Relaxed structures: In0.25Ga0.75As/In0.5Al0.5As0.375P0.625 on In0.1875Al0.8125As(001)

Each layer is strained to the substrate's lattice, and an alloy is one quasirandom cell.

Bulk In0.25Ga0.75As, strained in its (001) plane (16 As, 12 Ga and 4 In atoms), relaxed in r2SCAN+rVV10:
32
Lattice="8.1232 0 0 0 8.1232 0 0 0 11.5514" pbc="T T T"
Ga 4.111 4.079 0.694
Ga 8.066 4.085 0.687
Ga 4.127 8.103 0.701
In 8.071 8.103 0.699
As 2.024 4.063 1.984
As 2.133 0 2.072
As 6.089 4.078 2.192
As 6.006 8.114 2.281
In 2.043 2.055 3.63
Ga 6.073 2.051 3.649
In 2.043 6.07 3.63
Ga 6.073 6.077 3.643
As 8.033 2.031 5.137
As 4.161 6.08 5.138
As 8.019 6.092 5.114
As 4.147 2.042 5.161
Ga 4.106 4.076 6.525
Ga 8.072 4.077 6.522
Ga 4.108 8.106 6.529
Ga 8.073 8.107 6.525
As 2.04 4.146 7.838
As 2.03 8.033 7.862
As 6.091 0.001 7.99
As 6.076 4.061 7.965
Ga 2.052 6.073 9.348
In 2.053 2.042 9.368
Ga 6.075 2.048 9.366
Ga 6.08 6.076 9.361
As 8.116 6.005 10.716
As 8.017 2.124 10.805
As 4.083 6.092 10.8
As 4.173 2.028 10.889

Bulk In0.5Al0.5As0.375P0.625, strained in its (001) plane (8 Al, 6 As, 8 In and 10 P atoms), relaxed in r2SCAN+rVV10:
32
Lattice="8.1232 0 0 0 8.1232 0 0 0 11.4688" pbc="T T T"
In 0.088 4.102 0.707
Al 3.982 4.14 0.675
In 4.036 8.045 0.715
In 0.028 8.074 0.755
As 5.984 4.07 2.064
P 2.157 4.192 2.187
P 6.084 8.116 2.193
P 2.042 8.014 2.302
In 2.07 2.078 3.635
Al 2.063 6.063 3.65
In 6.051 2.027 3.676
In 6.059 6.096 3.69
P 0.116 5.984 5.013
P 0.007 2.135 5.123
P 3.939 6.095 5.123
P 4.048 2.03 5.232
Al 4.065 4.093 6.45
Al 8.115 4.1 6.448
In 0.079 8.085 6.469
Al 3.987 8.096 6.454
P 6.083 4.182 7.736
As 5.979 8.013 7.847
As 2.035 4.065 7.852
P 2.157 8.111 7.954
Al 2.07 2.007 9.224
In 6.054 2.105 9.232
Al 6.014 6.018 9.251
Al 2.104 6.104 9.255
As 0 6.102 10.524
As 0.112 2.011 10.65
P 4.052 5.989 10.645
As 3.942 2.124 10.769

A superlattice of the two layers (10 Al, 31 As, 17 Ga, 21 In and 17 P atoms), relaxed in r2SCAN:
96
Lattice="8.1232 0 0 0 8.1232 0 0 0 34.5333" pbc="T T T"
Ga 8.109 4.071 0.713
In 8.11 8.113 0.695
Ga 4.082 4.072 0.755
Ga 4.082 8.11 0.757
As 2.115 0.003 2.142
As 2.022 4.057 2.06
As 6.103 4.069 2.187
As 6.02 8.118 2.259
Ga 6.08 2.046 3.641
Ga 6.08 6.078 3.624
In 2.038 2.053 3.683
In 2.037 6.069 3.674
As 4.177 6.081 5.135
As 8.004 6.091 5.121
As 4.164 2.039 5.167
As 8.018 2.03 5.151
Ga 4.114 4.077 6.52
Ga 8.063 4.078 6.52
Ga 4.117 8.104 6.523
Ga 8.066 8.105 6.522
As 2.038 4.145 7.822
As 2.03 8.032 7.842
As 6.078 4.062 7.962
As 6.092 8.122 7.983
In 2.046 2.038 9.346
Ga 6.077 2.044 9.347
Ga 2.046 6.075 9.325
Ga 6.082 6.078 9.344
As 8.111 6.015 10.7
As 8.012 2.112 10.788
As 4.081 6.093 10.763
As 4.172 2.027 10.851
Ga 4.11 4.08 12.195
Ga 8.058 4.084 12.198
Ga 4.129 8.104 12.204
In 8.053 8.102 12.252
As 2.024 4.064 13.466
As 2.147 0.003 13.573
As 6.077 4.081 13.698
As 5.969 8.115 13.822
In 2.064 2.064 15.107
In 2.063 6.065 15.105
Ga 6.039 2.07 15.171
Ga 6.039 6.062 15.169
As 8.038 6.109 16.545
As 8.047 2.02 16.563
As 4.117 2.136 16.696
As 4.127 5.991 16.676
In 0.028 4.077 18.138
Al 4.031 4.078 18.161
In 4.062 8.112 18.186
In 8.114 8.112 18.186
As 5.989 4.057 19.577
P 2.134 4.162 19.581
P 6.09 0.008 19.678
P 2.025 8.038 19.71
Al 2.059 6.06 21.036
In 2.056 2.08 21.074
In 6.061 2.021 21.168
In 6.059 6.105 21.151
P 0.132 5.984 22.431
P 3.917 6.096 22.536
P 0.02 2.134 22.583
P 4.031 2.031 22.67
Al 4.057 4.099 23.867
Al 8.122 4.109 23.873
In 0.087 8.075 23.896
Al 3.978 8.092 23.87
P 6.081 4.187 25.14
As 2.037 4.07 25.268
As 5.977 8.011 25.252
P 2.16 8.109 25.369
Al 2.071 2.007 26.621
In 6.057 2.107 26.633
Al 6.015 6.018 26.65
Al 2.106 6.106 26.655
As 0.005 6.103 27.911
As 0.12 2.01 28.043
P 4.05 5.99 28.028
As 3.938 2.123 28.158
Al 3.974 4.146 29.515
In 0.117 4.106 29.557
In 4.035 8.04 29.561
In 0.042 8.069 29.609
As 5.989 4.077 30.856
P 6.087 8.11 31.019
P 2.175 4.199 31.052
P 2.053 7.998 31.16
In 6.048 2.046 32.455
In 2.091 2.067 32.473
Al 2.082 6.064 32.53
In 6.064 6.077 32.49
P 0.089 5.977 33.838
P 8.115 2.145 33.886
P 4.086 2.029 34.037
P 3.998 6.091 33.973
